Relaxed surfaces of Zr2Ge3 (Pmmn)

Miller indices refer to the conventional cell with roughly a = 3.9 Å, b = 3.8 Å, c = 50.4 Å. A slab's termination, or an adsorbate's site, needn't be the most stable one. Unless it was free, the lattice is the bulk crystal's, which may come from another functional.

A (001) slab (96 Ge and 64 Zr atoms), relaxed in RPBE with the first 80 atoms held:
160
Lattice="-7.7596 0 0 -3.8798 -7.7579 0 0 0 63.3758" pbc="T T F"
Ge -8.73 -6.788 6.126
Ge -4.85 -6.788 6.126
Ge -8.73 -2.909 6.126
Ge -4.85 -2.909 6.126
Ge -6.79 -4.849 6.19
Ge -2.91 -4.849 6.19
Ge -6.79 -0.97 6.19
Ge -2.91 -0.97 6.19
Zr -8.73 -4.849 8.559
Zr -4.85 -4.849 8.559
Zr -4.85 -0.97 8.559
Zr -0.97 -0.97 8.559
Ge -10.669 -6.788 8.892
Ge -6.79 -6.788 8.892
Ge -6.79 -2.909 8.892
Ge -2.91 -2.909 8.892
Ge -8.73 -6.788 10.865
Ge -4.85 -6.788 10.865
Ge -8.73 -2.909 10.865
Ge -4.85 -2.909 10.865
Zr -6.79 -4.849 11.603
Zr -2.91 -4.849 11.603
Zr -6.79 -0.97 11.603
Zr -2.91 -0.97 11.603
Ge -10.669 -6.788 13.811
Ge -6.79 -6.788 13.811
Ge -8.73 -4.849 13.793
Ge -4.85 -4.849 13.793
Ge -6.79 -2.909 13.811
Ge -2.91 -2.909 13.811
Ge -4.85 -0.97 13.793
Ge -0.97 -0.97 13.793
Zr -8.73 -6.788 16.004
Zr -4.85 -6.788 16.004
Zr -8.73 -2.909 16.004
Zr -4.85 -2.909 16.004
Ge -6.79 -4.849 16.701
Ge -2.91 -4.849 16.701
Ge -6.79 -0.97 16.701
Ge -2.91 -0.97 16.701
Ge -8.73 -4.849 18.534
Ge -4.85 -4.849 18.534
Ge -4.85 -0.97 18.534
Ge -0.97 -0.97 18.534
Zr -10.669 -6.788 19.07
Zr -6.79 -6.788 19.07
Zr -6.79 -2.909 19.07
Zr -2.91 -2.909 19.07
Zr -8.73 -4.849 21.311
Zr -4.85 -4.849 21.311
Zr -4.85 -0.97 21.311
Zr -0.97 -0.97 21.311
Ge -10.669 -6.788 21.836
Ge -6.79 -6.788 21.836
Ge -6.79 -2.909 21.836
Ge -2.91 -2.909 21.836
Ge -8.73 -6.788 23.664
Ge -4.85 -6.788 23.664
Ge -8.73 -2.909 23.664
Ge -4.85 -2.909 23.664
Zr -6.79 -4.849 24.202
Zr -2.91 -4.849 24.202
Zr -6.79 -0.97 24.202
Zr -2.91 -0.97 24.202
Zr -8.73 -6.788 26.422
Zr -4.85 -6.788 26.422
Zr -8.73 -2.909 26.422
Zr -4.85 -2.909 26.422
Ge -6.79 -4.849 26.965
Ge -2.91 -4.849 26.965
Ge -6.79 -0.97 26.965
Ge -2.91 -0.97 26.965
Ge -8.73 -4.849 28.786
Ge -4.85 -4.849 28.786
Ge -4.85 -0.97 28.786
Ge -0.97 -0.97 28.786
Zr -10.669 -6.788 29.331
Zr -6.79 -6.788 29.331
Zr -6.79 -2.909 29.331
Zr -2.91 -2.909 29.331
Zr -8.73 -4.848 31.547
Zr -4.85 -4.848 31.547
Zr -4.85 -0.969 31.547
Zr -0.97 -0.969 31.547
Ge -10.669 -6.788 32.094
Ge -6.79 -6.788 32.094
Ge -6.79 -2.909 32.094
Ge -2.91 -2.909 32.094
Ge -8.73 -6.787 33.911
Ge -4.85 -6.787 33.911
Ge -8.73 -2.908 33.912
Ge -4.85 -2.908 33.911
Zr -6.79 -4.848 34.456
Zr -2.91 -4.848 34.456
Zr -6.79 -0.969 34.456
Zr -2.91 -0.969 34.456
Zr -8.73 -6.787 36.675
Zr -4.85 -6.787 36.675
Zr -8.73 -2.907 36.675
Zr -4.85 -2.907 36.675
Ge -6.79 -4.847 37.218
Ge -2.91 -4.847 37.218
Ge -6.79 -0.968 37.218
Ge -2.91 -0.968 37.218
Ge -8.73 -4.847 39.041
Ge -4.85 -4.846 39.041
Ge -4.85 -0.968 39.039
Ge -0.97 -0.968 39.04
Zr -10.67 -6.786 39.569
Zr -6.789 -6.786 39.569
Zr -6.79 -2.907 39.569
Zr -2.91 -2.907 39.569
Zr -8.73 -4.846 41.81
Zr -4.85 -4.846 41.81
Zr -4.85 -0.967 41.809
Zr -0.97 -0.967 41.81
Ge -10.669 -6.786 42.347
Ge -6.79 -6.786 42.347
Ge -6.789 -2.906 42.347
Ge -2.91 -2.906 42.347
Ge -8.73 -6.785 44.178
Ge -4.85 -6.785 44.179
Ge -8.73 -2.907 44.178
Ge -4.85 -2.907 44.178
Zr -6.79 -4.846 44.876
Zr -2.91 -4.846 44.876
Zr -6.79 -0.967 44.87
Zr -2.91 -0.967 44.87
Ge -10.675 -6.791 47.088
Ge -6.784 -6.791 47.088
Ge -8.73 -4.848 47.07
Ge -4.85 -4.843 47.071
Ge -6.795 -2.9 47.088
Ge -2.904 -2.9 47.088
Ge -4.85 -0.967 47.07
Ge -0.97 -0.967 47.074
Zr -8.73 -6.775 49.274
Zr -4.85 -6.814 49.282
Zr -8.73 -2.877 49.282
Zr -4.85 -2.917 49.275
Ge -6.79 -4.845 49.977
Ge -2.91 -4.845 49.977
Ge -6.718 -0.967 50.098
Ge -2.981 -0.967 50.098
Ge -0.97 -0.966 51.821
Ge -8.73 -4.866 51.886
Ge -4.85 -4.824 51.888
Zr -10.68 -6.783 52.332
Zr -6.779 -6.783 52.332
Zr -6.801 -2.907 52.333
Zr -2.898 -2.907 52.334
Ge -4.85 -0.966 52.548
Ge -4.85 -6.771 54.537
Ge -8.729 -2.919 54.538
Ge -6.79 -4.845 54.655
Ge -2.91 -4.845 54.655
Ge -6.822 -0.967 54.832
Ge -2.878 -0.967 54.833
Ge -8.73 -6.733 55.007
Ge -4.85 -2.959 55.016
